Relaxed structures from a DFT study of the aqueous cleavage of the Si-C bond of Si(OH)2F-CH3 (a cluster model of a low-k organosilicate) by HF2⁻; 3 further explicit waters

They can include metastable forms and fragments. Learned potentials proposed many of the starting structures.

The reactants' complex (1 C, 3 F, 12 H, 5 O and 1 Si atoms, charge -1, singlet), relaxed in B3LYP-D4 in a continuum of water:
22
pbc="F F F"
O -1.543 -0.876 1.014
Si -0.595 0.294 1.635
O -0.49 1.634 0.724
F 0.92 -0.343 1.706
C -1.12 0.709 3.344
F -1.57 -0.413 -2.916
F -0.97 -1.945 -1.294
O -0.017 1.61 -1.875
O 2.445 0.402 -2.112
O 1.654 -1.83 -0.731
H -1.343 -1.287 0.13
H -0.318 1.597 -0.265
H -1.105 -0.187 3.985
H -0.449 1.463 3.784
H -2.143 1.116 3.343
H -1.305 -1.127 -2.19
H -0.609 0.958 -2.306
H 0.889 1.231 -1.986
H 1.618 -1.496 0.182
H 2.221 -0.425 -1.612
H 0.704 -1.926 -0.984
H 3.125 0.841 -1.579

The products' complex (1 C, 3 F, 12 H, 5 O and 1 Si atoms, charge -1, singlet), relaxed in B3LYP-D4 in a continuum of water:
22
pbc="F F F"
O -0.295 -1.738 0.117
Si -1.752 -0.914 0.051
O -1.894 0.739 0.251
F -1.512 -0.669 -1.619
C 1.116 0.714 2.278
F -3.111 -1.769 -0.294
F -2.023 -1.187 1.72
O 0.699 0.541 -2.79
O -0.155 2.569 -1.001
O 2.131 -1.031 -0.997
H -0.08 -2.059 1.006
H 2.507 -1.83 -1.397
H 1.2 -0.374 2.418
H 1.877 1.225 2.885
H 0.114 1.043 2.587
H -2.033 1.006 1.172
H 1.347 0.035 -2.247
H -0.147 0.116 -2.546
H 1.266 0.956 1.216
H -0.781 1.973 -0.537
H 1.275 -1.323 -0.601
H 0.25 1.977 -1.672

An intermediate (1 C, 3 F, 12 H, 5 O and 1 Si atoms, charge -1, singlet), relaxed in B3LYP-D4 in a continuum of water:
22
pbc="F F F"
O 1.211 0.727 -0.346
Si -0.305 0.494 -1.078
O -1.418 -0.519 -0.328
F -0.907 1.792 -0.08
C -0.7 1.348 -2.692
F 0.376 -0.915 -1.944
F 0.941 -2.19 2.268
O -1.235 1.477 2.586
O 1.262 -3.032 -0.386
O 1.148 0.192 2.303
H 1.894 0.14 -0.704
H -1.362 -1.438 -0.625
H -1.172 2.331 -2.555
H 0.222 1.484 -3.281
H -1.374 0.719 -3.296
H 1.017 -1.147 2.301
H -1.236 1.612 1.611
H -1.985 0.887 2.757
H 1.133 -2.719 0.531
H 0.958 -2.291 -0.948
H 1.249 0.442 1.346
H 0.283 0.607 2.559
